Relaxed structures from a DFT study of these cases:
- an O vacancy with 2 Al in place of Zr and Hf beside it near the interface of orthorhombic Hf0.5Zr0.5O2(100) on amorphous SiO2
- an O vacancy near the interface of orthorhombic Hf0.5Zr0.5O2(100) on amorphous SiO2

They can include metastable forms and reference structures, such as a clean host or a free molecule. Learned potentials proposed many of the starting structures, and made any amorphous part.

A periodic cell (Al2Hf24O173Si37Zr24, charge -2), relaxed in r2SCAN:
260
Lattice="11.3069 0 0 0.0483 11.343 0 0 0 25.8547" pbc="T T T"
O 11.194 10.254 0.023
O 6.735 1.05 0.135
O 2.887 5.997 0.146
O 9.315 1.855 0.23
O 4.96 7.63 0.207
O 7.277 8.837 0.226
O 0.362 6.783 0.289
O 4.895 4.118 0.372
O 2.448 10.912 0.359
Zr 9.115 4.113 0.927
Zr 2.415 1.837 0.962
Hf 1.101 4.976 0.959
Hf 3.567 9.31 1.079
Zr 11.302 8.597 1.198
Hf 5.911 2.77 1.34
Zr 4.655 5.829 1.303
Zr 6.846 10.683 1.273
Hf 10.465 0.607 1.431
Hf 8.237 7.391 1.389
O 8.809 10.739 1.713
O 4.253 1.591 1.753
O 10.921 3.667 1.79
O 6.61 6.187 1.831
O 1.873 8.435 1.86
O 0.945 1.082 2.444
O 7.693 3.308 2.391
O 2.027 3.408 2.413
O 5.313 10.075 2.377
O 8.909 5.6 2.548
O 9.914 7.92 2.547
O 4.169 7.897 2.63
O 6.481 1.016 2.717
O 3.202 5.572 2.654
O 11.04 10.235 2.681
O 0.7 6.111 2.895
O 7.486 8.691 2.916
O 5.291 4.029 2.969
O 3.014 10.713 3.001
O 9.784 1.618 3.076
Zr 4.606 0.508 3.624
Zr 0.264 2.854 3.612
Zr 7.077 5.104 3.647
Zr 2.439 7.321 3.627
Zr 9.273 9.702 3.735
Hf 5.666 8.585 3.948
Hf 7.952 1.803 4.015
Hf 3.442 4.074 4.032
Hf 10.315 6.294 4.014
Hf 1.268 10.88 3.991
O 3.483 1.984 4.426
O 5.839 6.519 4.429
O 10.326 4.228 4.475
O 1.265 8.795 4.48
O 8.08 11.102 4.491
O 0.509 1.287 5.015
O 7.297 3.542 5.035
O 9.574 8.091 5.024
O 5.066 10.325 4.99
O 2.767 5.809 5.123
O 1.667 3.574 5.201
O 8.487 5.818 5.191
O 3.943 8.055 5.207
O 6.152 1.294 5.305
O 10.738 10.379 5.273
O 6.969 8.812 5.621
O 9.187 2.002 5.716
O 4.679 4.224 5.706
O 0.202 6.514 5.683
O 2.476 11.086 5.712
Zr 2.277 1.835 6.287
Zr 9.111 4.059 6.297
Zr 4.587 6.339 6.298
Zr 0.081 8.634 6.293
Zr 6.824 10.915 6.325
Hf 10.385 0.63 6.639
Hf 8.12 7.44 6.567
Hf 3.636 9.631 6.572
Hf 5.863 2.844 6.71
Hf 1.395 5.157 6.687
O 10.968 3.996 7.143
O 6.455 6.23 7.062
O 1.914 8.462 7.115
O 8.704 10.832 7.102
O 4.084 1.717 7.208
O 0.841 1.165 7.602
O 9.909 7.926 7.576
O 5.348 10.249 7.592
O 7.628 3.433 7.682
O 3.171 5.69 7.723
O 8.779 5.68 7.81
O 4.334 7.954 7.786
O 6.493 1.175 7.949
O 2.048 3.427 7.912
O 11.076 10.237 7.901
O 7.519 8.614 8.246
O 0.768 6.265 8.347
O 9.763 1.778 8.354
O 5.247 4.014 8.396
O 3.004 10.495 8.381
Zr 0.222 2.846 8.925
Zr 6.938 5.251 8.917
Zr 2.544 7.5 8.925
Zr 9.214 9.774 8.859
Zr 4.388 0.602 8.997
Hf 10.216 6.354 9.112
Hf 7.916 1.874 9.318
Hf 5.693 8.762 9.251
Hf 3.477 4.153 9.414
Hf 1.279 10.806 9.383
O 5.802 6.686 9.674
O 10.38 4.362 9.8
O 8.254 11.229 9.825
O 1.194 8.688 9.908
O 9.58 8.103 10.09
O 0.385 1.187 10.202
O 5.223 10.54 10.178
O 2.714 5.879 10.277
O 4.011 2.25 10.373
O 7.3 3.708 10.353
O 8.454 5.947 10.387
O 3.928 8.207 10.402
O 1.645 3.543 10.515
O 10.708 10.25 10.555
O 6.405 1.443 10.722
O 7.025 8.929 10.92
O 11.308 6.664 11.047
Al 11.081 8.51 11.026
O 9.196 2.2 11.125
O 4.737 4.566 11.082
Zr 2.244 1.587 11.273
O 2.233 10.783 11.315
Zr 9.067 4.236 11.466
Zr 4.508 6.616 11.52
Zr 6.726 10.949 11.679
Hf 10.154 0.455 11.761
Hf 1.194 5.33 11.811
Hf 8.266 7.566 11.795
Hf 5.896 3.056 11.928
O 6.497 6.395 12.158
O 10.915 4.01 12.459
O 8.46 11.122 12.458
O 0.468 1.573 12.598
O 10.045 8.497 12.582
O 2.781 6.305 12.706
Al 3.183 10.444 12.736
O 8.921 5.835 12.981
O 3.353 0.919 13.095
O 6.086 1.307 13.142
O 7.545 3.806 13.143
O 4.988 10.452 13.115
O 1.983 3.493 13.21
Si 0.42 2.954 13.364
O 10.84 10.812 13.393
O 4.583 3.378 13.498
O 4.74 7.527 13.452
O 7.418 8.245 13.537
Si 6.262 7.147 13.642
Si 4.811 0.623 13.819
O 0.772 5.822 13.815
Si 10.3 9.425 13.934
Si 7.989 5.092 14.106
O 2.459 9.758 14.096
Si 3.241 3.618 14.3
Si 2.245 6.239 14.291
O 6.712 5.947 14.67
O 11.184 2.797 14.837
O 0.167 8.668 14.758
O 3.112 5.061 14.991
O 9.105 9.53 15.048
Si 1.7 8.912 15.194
O 2.387 7.46 15.316
O 4.74 0.772 15.451
O 2.872 2.53 15.46
O 8.891 4.884 15.45
O 0.367 0.37 15.98
Si 11.122 1.866 16.138
Si 4.069 1.951 16.37
O 9.551 1.742 16.509
O 9.515 7.338 16.456
Si 9.157 8.923 16.54
O 5.07 3.225 16.576
Si 9.467 5.747 16.706
O 1.643 9.579 16.692
O 10.883 5.081 17.14
Si 0.435 10.56 17.128
O 0.605 2.677 17.3
O 10.332 9.752 17.331
O 7.508 3.071 17.394
O 7.727 9.105 17.356
Si 8.773 2.202 17.837
Si 6.05 3.589 17.802
O 3.6 1.506 17.869
Si 11.156 3.829 18.141
O 8.619 5.529 18.058
O 6.09 5.158 18.223
O 0.647 0.05 18.502
O 8.269 0.89 18.618
O 9.799 3.112 18.716
Si 7.073 8.89 18.84
Si 7.376 5.806 19.01
O 5.565 2.713 19.075
O 5.46 8.996 19.144
Si 4.215 1.867 19.343
O 7.378 7.38 19.298
O 0.753 4.289 19.375
O 1.322 6.881 19.681
O 7.755 9.966 19.835
Si 8.466 0.035 19.965
O 0.635 9.369 19.985
Si 0.296 10.931 19.994
O 4.616 0.503 20.087
O 10.05 11.113 20.285
O 3.306 2.682 20.426
O 7.529 5.069 20.438
Si 1.213 5.427 20.39
O 3.121 8.704 20.439
Si 1.58 8.225 20.554
Si 4.73 8.768 20.595
O 2.681 5.128 20.964
O 1.018 0.427 21.121
O 7.914 0.913 21.18
O 5.122 4.37 21.211
O 5.242 7.426 21.344
Si 3.61 3.923 21.462
O 5.138 9.938 21.646
Si 4.678 0.146 21.674
Si 6.627 4.627 21.703
O 0.209 5.524 21.66
O 1.046 7.963 22.066
O 7.253 3.261 22.27
O 3.266 0.338 22.373
Si 7.221 1.662 22.398
O 5.71 1.096 22.478
Si 1.705 0.638 22.559
O 6.544 5.774 22.844
Si 0.467 6.636 22.824
Si 5.494 7.014 22.898
O 1.44 2.134 23.118
O 3.418 3.674 23.051
O 4.114 6.658 23.637
O 8.061 1.352 23.748
O 10.413 6.777 23.669
O 6.181 8.229 23.735
O 1.208 10.922 23.664
O 1.645 6.231 23.828
Si 2.532 2.842 24.139
Si 2.855 6.945 24.664
O 3.319 1.712 24.954
O 2.693 8.477 25.137
Si 5.886 8.672 25.249
Si 7.928 1.881 25.255
Si 10.205 6.443 25.264
Si 1.139 11.093 25.259
O 1.881 3.58 25.475
O 10.701 4.8 25.505
O 7.448 3.389 25.595
O 5.211 10.097 25.619
O 0.594 1.222 25.766
O 8.65 5.894 25.786
O 9.696 7.983 25.849

A periodic cell (Al2Hf24O173Si37Zr24), relaxed in HSE06:
260
Lattice="11.3069 0 0 0.0483 11.343 0 0 0 25.8547" pbc="T T T"
O 9.668 7.99 0.024
O 11.188 10.251 0.054
O 6.725 1.065 0.182
O 2.868 5.989 0.191
O 9.294 1.895 0.294
O 0.316 6.777 0.346
O 4.937 7.643 0.272
O 7.247 8.848 0.264
O 4.89 4.143 0.411
O 2.428 10.915 0.385
Hf 1.069 4.955 0.923
Zr 2.387 1.826 0.964
Zr 9.086 4.133 0.958
Hf 3.538 9.299 1.081
Zr 11.266 8.598 1.217
Zr 4.629 5.829 1.331
Zr 6.807 10.687 1.29
Hf 10.44 0.604 1.44
Hf 5.895 2.785 1.367
Hf 8.204 7.409 1.416
O 4.218 1.632 1.787
O 10.879 3.738 1.849
O 8.769 10.754 1.754
O 6.567 6.222 1.895
O 1.828 8.476 1.909
O 7.659 3.345 2.435
O 1.986 3.428 2.431
O 5.281 10.107 2.407
O 0.898 1.109 2.457
O 8.859 5.627 2.607
O 9.872 7.947 2.57
O 3.185 5.609 2.691
O 4.109 7.948 2.713
O 11.002 10.241 2.717
O 6.45 1.039 2.751
O 5.264 4.073 3.003
O 0.68 6.184 2.962
O 7.448 8.725 2.962
O 2.979 10.782 3.04
O 9.766 1.651 3.101
Zr 4.562 0.534 3.625
Zr 0.225 2.868 3.619
Zr 2.369 7.338 3.637
Zr 7.027 5.141 3.668
Zr 9.228 9.716 3.736
Hf 7.926 1.834 4.023
Hf 3.398 4.099 4.032
Hf 10.278 6.318 4.032
Hf 5.615 8.618 3.989
Hf 1.232 10.903 4.004
O 3.479 2.023 4.463
O 10.323 4.267 4.54
O 5.821 6.566 4.506
O 8.083 11.138 4.53
O 1.268 8.829 4.567
O 0.484 1.305 5.023
O 9.543 8.114 5.045
O 5.031 10.37 5.022
O 7.275 3.582 5.066
O 2.726 5.841 5.144
O 1.648 3.582 5.242
O 8.445 5.845 5.246
O 6.166 1.327 5.338
O 10.698 10.395 5.317
O 3.941 8.1 5.362
O 4.668 4.307 5.718
O 0.174 6.576 5.729
O 6.96 8.872 5.659
O 2.454 11.133 5.729
O 9.159 2.059 5.757
Zr 2.27 1.833 6.298
Zr 9.076 4.098 6.314
Zr 4.535 6.354 6.318
Zr 11.338 8.66 6.302
Zr 6.808 10.923 6.288
Hf 10.338 0.666 6.636
Hf 8.081 7.462 6.582
Hf 5.836 2.909 6.67
Hf 1.343 5.169 6.674
Hf 3.586 9.718 6.663
O 4.102 1.803 7.179
O 10.906 4.074 7.215
O 6.362 6.342 7.176
O 8.643 10.884 7.165
O 1.82 8.684 7.291
O 0.777 1.22 7.587
O 9.84 7.977 7.6
O 5.345 10.283 7.614
O 7.582 3.484 7.731
O 3.099 5.737 7.724
O 1.969 3.46 7.947
O 8.696 5.722 7.85
O 10.981 10.273 7.941
O 6.472 1.217 7.976
O 4.158 8.073 8.026
O 7.469 8.649 8.313
O 9.736 1.821 8.414
O 5.209 4.049 8.42
O 0.729 6.359 8.358
O 3.001 10.904 8.387
Zr 4.686 0.711 8.948
Zr 9.137 9.822 8.893
Zr 0.18 2.89 8.951
Zr 6.867 5.276 8.956
Zr 2.412 7.471 8.977
Hf 10.151 6.396 9.129
Hf 5.696 8.744 9.305
Hf 1.209 10.773 9.286
Hf 7.904 1.963 9.358
Hf 3.409 4.131 9.399
O 5.653 6.697 9.777
O 10.352 4.415 9.851
O 8.183 11.303 9.901
O 3.531 2.074 9.977
O 1.196 8.78 10.001
O 0.606 1.196 10.115
O 9.549 8.147 10.102
O 5.194 10.523 10.152
O 2.736 5.916 10.302
O 7.287 3.748 10.415
O 8.402 5.997 10.405
O 6.151 1.531 10.636
O 1.575 3.604 10.601
O 10.657 10.312 10.561
O 3.852 8.371 10.896
O 11.313 6.721 11.039
O 6.998 8.973 10.975
O 9.16 2.231 11.122
O 4.66 4.374 11.095
Al 11.028 8.552 11.059
O 2.444 10.96 11.081
Zr 2.172 1.623 11.498
Zr 9.041 4.292 11.485
Zr 4.483 6.508 11.625
Zr 6.662 11.022 11.641
Hf 10.006 0.446 11.804
Hf 1.136 5.328 11.84
Hf 8.219 7.588 11.843
Al 3.408 9.75 12.044
Hf 5.93 3.109 12.131
O 6.465 6.307 12.213
O 10.847 4.033 12.516
O 8.343 11.188 12.526
O 0.334 1.616 12.576
O 9.972 8.543 12.576
O 2.82 6.058 12.769
O 4.889 10.458 12.887
O 3.36 1.197 13.043
O 8.9 5.852 12.988
O 5.989 1.271 13.121
O 7.604 3.791 13.215
O 1.918 3.414 13.254
Si 0.322 2.965 13.431
O 10.749 10.842 13.402
O 4.724 7.423 13.511
O 2.438 9.474 13.47
O 4.586 3.535 13.592
O 7.364 8.201 13.571
Si 4.66 0.54 13.722
Si 6.249 7.072 13.706
O 0.729 5.839 13.807
Si 10.29 9.428 13.952
Si 8.046 5.096 14.168
Si 2.21 6.158 14.328
Si 3.194 3.566 14.368
O 0.233 8.674 14.621
O 6.745 5.902 14.73
Si 1.814 8.92 14.836
O 11.092 2.772 14.891
O 2.936 4.961 15.124
O 9.146 9.469 15.101
O 2.446 7.475 15.181
O 4.652 0.627 15.359
O 2.863 2.431 15.473
O 8.978 4.892 15.463
O 0.381 0.393 15.963
Si 11.065 1.833 16.204
Si 4.078 1.821 16.341
O 1.899 9.732 16.258
O 5.086 3.096 16.514
O 9.622 7.302 16.492
O 9.512 1.635 16.596
Si 9.31 8.889 16.603
Si 9.515 5.726 16.76
Si 0.676 10.506 16.988
O 10.898 5.032 17.222
O 10.612 9.644 17.245
O 7.496 3.068 17.346
O 0.548 2.62 17.372
O 7.926 9.115 17.473
Si 6.025 3.553 17.749
O 3.642 1.393 17.846
Si 8.701 2.17 17.88
O 8.595 5.512 18.05
Si 11.11 3.773 18.224
O 6.068 5.127 18.161
O 1.072 11.155 18.427
O 8.086 0.933 18.704
O 9.731 3.079 18.752
Si 7.176 8.883 18.919
O 5.533 2.709 19.034
Si 7.337 5.772 18.987
O 5.555 9.026 19.201
Si 4.222 1.817 19.319
O 7.373 7.339 19.307
O 0.688 4.213 19.471
O 1.297 6.816 19.709
O 7.887 9.934 19.93
Si 0.422 10.862 19.882
O 10.184 11.248 19.903
Si 8.552 0.039 19.965
O 4.652 0.482 20.095
O 0.569 9.282 20.057
O 3.288 2.63 20.383
O 7.468 5.025 20.407
Si 1.189 5.374 20.437
O 3.123 8.653 20.364
Si 1.587 8.166 20.56
Si 4.728 8.746 20.593
O 2.668 5.067 20.971
O 1.067 0.323 21.095
O 5.106 4.272 21.242
O 8.174 0.832 21.305
Si 3.585 3.848 21.445
O 5.212 7.408 21.372
Si 4.702 0.129 21.677
Si 6.611 4.566 21.693
O 0.209 5.494 21.724
O 5.064 9.901 21.679
O 1.127 7.904 22.098
O 7.291 3.211 22.23
O 3.306 0.406 22.394
O 5.825 1.008 22.432
Si 7.319 1.614 22.399
Si 1.719 0.59 22.54
O 6.513 5.721 22.832
Si 0.476 6.619 22.861
Si 5.479 6.973 22.912
O 3.364 3.605 23.035
O 1.388 2.068 23.122
O 4.107 6.637 23.686
O 10.419 6.796 23.704
O 1.245 10.886 23.678
O 8.08 1.37 23.81
O 6.17 8.171 23.781
O 1.621 6.208 23.904
Si 2.473 2.8 24.125
Si 2.847 6.926 24.696
O 3.269 1.706 24.986
O 2.682 8.454 25.186
Si 7.915 1.9 25.298
Si 10.177 6.454 25.288
Si 5.864 8.659 25.273
Si 1.13 11.085 25.263
O 1.832 3.558 25.469
O 10.656 4.802 25.523
O 5.195 10.087 25.646
O 7.427 3.402 25.65
O 0.569 1.205 25.782
O 8.628 5.907 25.843

A periodic cell (Al2Hf24O173Si37Zr24, charge -1, net moment 1 μB), relaxed in HSE06:
260
Lattice="11.3069 0 0 0.0483 11.343 0 0 0 25.8547" pbc="T T T"
O 9.691 7.985 0.026
O 11.206 10.243 0.056
O 6.742 1.062 0.179
O 2.888 5.986 0.189
O 9.313 1.887 0.281
O 0.343 6.778 0.336
O 4.958 7.637 0.268
O 7.269 8.844 0.258
O 4.913 4.143 0.404
O 2.449 10.913 0.382
Hf 1.091 4.96 0.945
Zr 2.405 1.827 0.968
Zr 9.107 4.129 0.961
Hf 3.563 9.303 1.091
Zr 11.292 8.592 1.223
Zr 4.652 5.827 1.333
Zr 6.832 10.685 1.29
Hf 10.457 0.604 1.442
Hf 5.912 2.784 1.367
Hf 8.226 7.405 1.418
O 8.79 10.752 1.747
O 4.238 1.628 1.777
O 10.9 3.723 1.842
O 6.59 6.219 1.889
O 1.856 8.464 1.895
O 7.681 3.338 2.43
O 2.006 3.423 2.426
O 5.306 10.095 2.397
O 0.923 1.103 2.45
O 8.882 5.622 2.598
O 9.897 7.94 2.572
O 6.467 1.032 2.747
O 3.202 5.6 2.684
O 4.136 7.938 2.705
O 11.021 10.239 2.707
O 0.701 6.168 2.944
O 5.286 4.072 2.993
O 7.477 8.72 2.955
O 3.005 10.767 3.018
O 9.785 1.645 3.095
Zr 4.585 0.525 3.625
Zr 0.246 2.864 3.624
Zr 2.4 7.333 3.641
Zr 7.054 5.138 3.672
Zr 9.259 9.708 3.744
Hf 7.945 1.831 4.028
Hf 3.424 4.095 4.036
Hf 10.303 6.311 4.035
Hf 5.647 8.609 3.988
Hf 1.255 10.897 3.996
O 3.508 2.019 4.447
O 10.34 4.261 4.524
O 5.845 6.557 4.494
O 1.275 8.821 4.526
O 8.111 11.131 4.522
O 0.506 1.3 5.007
O 5.061 10.362 5.006
O 7.295 3.582 5.061
O 2.751 5.837 5.137
O 9.569 8.11 5.051
O 1.674 3.574 5.228
O 8.472 5.843 5.241
O 6.198 1.321 5.335
O 3.971 8.092 5.334
O 10.727 10.391 5.301
O 9.175 2.054 5.748
O 4.694 4.303 5.71
O 0.198 6.566 5.714
O 6.988 8.858 5.657
O 2.485 11.127 5.703
Zr 2.287 1.827 6.295
Zr 9.097 4.099 6.325
Zr 4.56 6.356 6.323
Zr 0.066 8.656 6.3
Zr 6.85 10.917 6.296
Hf 10.351 0.658 6.635
Hf 8.12 7.46 6.6
Hf 3.618 9.71 6.646
Hf 5.859 2.906 6.675
Hf 1.366 5.16 6.676
O 4.125 1.792 7.16
O 10.935 4.044 7.177
O 6.393 6.335 7.165
O 1.88 8.626 7.189
O 8.673 10.864 7.168
O 0.796 1.217 7.563
O 9.885 7.981 7.619
O 5.38 10.271 7.589
O 7.606 3.484 7.726
O 3.134 5.716 7.712
O 8.733 5.727 7.849
O 1.994 3.45 7.935
O 11.019 10.275 7.909
O 6.496 1.213 7.97
O 4.199 8.063 7.995
O 0.754 6.312 8.342
O 7.517 8.627 8.324
O 9.751 1.81 8.402
O 5.232 4.038 8.415
O 3.022 10.884 8.361
Zr 4.704 0.702 8.936
Zr 0.193 2.894 8.942
Zr 9.22 9.803 8.934
Zr 6.901 5.275 8.957
Zr 2.442 7.462 8.956
Hf 10.192 6.434 9.164
Hf 5.739 8.729 9.284
Hf 1.226 10.767 9.279
Hf 7.927 1.947 9.369
Hf 3.429 4.125 9.399
O 10.327 4.388 9.814
O 5.657 6.684 9.763
O 1.157 8.746 9.781
O 8.224 11.294 9.9
O 3.545 2.061 9.959
O 0.639 1.215 10.078
O 5.229 10.509 10.101
O 9.626 8.174 10.171
O 2.749 5.909 10.299
O 7.299 3.745 10.413
O 8.413 6.012 10.396
O 6.161 1.519 10.631
O 1.589 3.608 10.595
O 10.701 10.339 10.551
O 3.806 8.359 10.908
O 11.292 6.639 11.011
O 7 8.958 10.969
O 9.165 2.227 11.127
O 4.667 4.357 11.094
O 2.423 10.936 11.083
Al 11.222 8.548 11.217
Zr 2.173 1.613 11.476
Zr 9.056 4.298 11.469
Zr 4.483 6.516 11.619
Zr 6.63 10.997 11.637
Hf 9.979 0.424 11.804
Hf 1.163 5.326 11.851
Hf 8.251 7.607 11.852
Hf 5.928 3.094 12.136
Al 3.275 9.69 12.115
O 6.463 6.318 12.207
O 0.336 1.605 12.544
O 10.854 4.03 12.514
O 8.307 11.181 12.52
O 9.92 8.545 12.645
O 2.854 6.024 12.79
O 4.854 10.447 12.83
O 3.343 1.21 13.035
O 8.898 5.846 12.982
O 5.957 1.252 13.119
O 7.596 3.787 13.215
O 1.915 3.413 13.259
Si 0.324 2.945 13.41
O 10.688 10.887 13.447
O 4.719 7.441 13.503
O 4.588 3.538 13.601
O 7.355 8.216 13.576
Si 4.623 0.505 13.699
Si 6.245 7.086 13.692
O 2.562 9.662 13.721
O 0.736 5.849 13.811
Si 10.29 9.446 13.979
Si 8.032 5.099 14.155
Si 2.215 6.165 14.334
Si 3.191 3.571 14.368
O 6.736 5.911 14.721
O 0.246 8.749 14.689
O 11.096 2.73 14.871
Si 1.829 8.954 14.94
O 2.926 4.959 15.14
O 9.14 9.48 15.135
O 2.441 7.479 15.194
O 4.625 0.594 15.344
O 2.864 2.433 15.477
O 8.962 4.898 15.459
O 0.403 0.357 15.985
Si 11.083 1.804 16.188
Si 4.076 1.793 16.324
O 1.877 9.665 16.425
O 5.106 3.053 16.507
O 9.619 7.304 16.517
O 9.531 1.607 16.591
Si 9.292 8.89 16.623
Si 9.508 5.723 16.753
Si 0.643 10.494 17.052
O 10.891 5.022 17.21
O 0.557 2.616 17.349
O 10.563 9.659 17.313
O 7.513 3.038 17.35
O 7.893 9.098 17.479
Si 6.037 3.517 17.741
O 3.646 1.374 17.84
Si 8.721 2.139 17.873
O 8.598 5.498 18.052
Si 11.115 3.761 18.204
O 6.071 5.093 18.152
O 1.005 11.207 18.471
O 8.112 0.896 18.694
O 9.746 3.053 18.745
Si 7.15 8.862 18.919
O 5.543 2.682 19.032
Si 7.332 5.749 18.979
O 5.532 9.015 19.203
Si 4.223 1.8 19.31
O 7.341 7.316 19.303
O 0.686 4.21 19.456
O 1.291 6.813 19.708
O 7.857 9.909 19.938
Si 0.394 10.865 19.925
Si 8.523 0.013 19.978
O 10.151 11.207 20.001
O 4.649 0.472 20.101
O 0.578 9.285 20.06
O 3.293 2.623 20.373
O 7.471 5.007 20.402
Si 1.188 5.367 20.428
O 3.119 8.644 20.377
Si 1.583 8.16 20.563
Si 4.722 8.741 20.603
O 2.67 5.059 20.953
O 1.048 0.333 21.123
O 5.105 4.274 21.233
O 8.109 0.826 21.292
Si 3.586 3.842 21.435
O 5.217 7.406 21.377
Si 4.692 0.125 21.684
Si 6.609 4.563 21.689
O 0.219 5.481 21.723
O 5.06 9.899 21.687
O 1.119 7.898 22.097
O 7.278 3.208 22.238
O 3.295 0.401 22.393
Si 7.294 1.612 22.409
O 5.797 1.013 22.455
Si 1.713 0.594 22.559
O 6.523 5.72 22.825
Si 0.486 6.607 22.863
Si 5.49 6.971 22.916
O 3.365 3.601 23.025
O 1.387 2.074 23.137
O 4.122 6.629 23.687
O 10.43 6.783 23.704
O 1.248 10.881 23.686
O 8.081 1.365 23.804
O 6.187 8.169 23.778
O 1.642 6.205 23.896
Si 2.484 2.803 24.132
Si 2.863 6.925 24.699
O 3.284 1.705 24.979
O 2.704 8.455 25.178
Si 7.931 1.897 25.296
Si 10.198 6.448 25.293
Si 5.883 8.656 25.274
Si 1.145 11.08 25.273
O 1.851 3.56 25.476
O 10.679 4.801 25.53
O 7.447 3.4 25.645
O 5.216 10.085 25.64
O 0.586 1.202 25.782
O 8.647 5.903 25.839
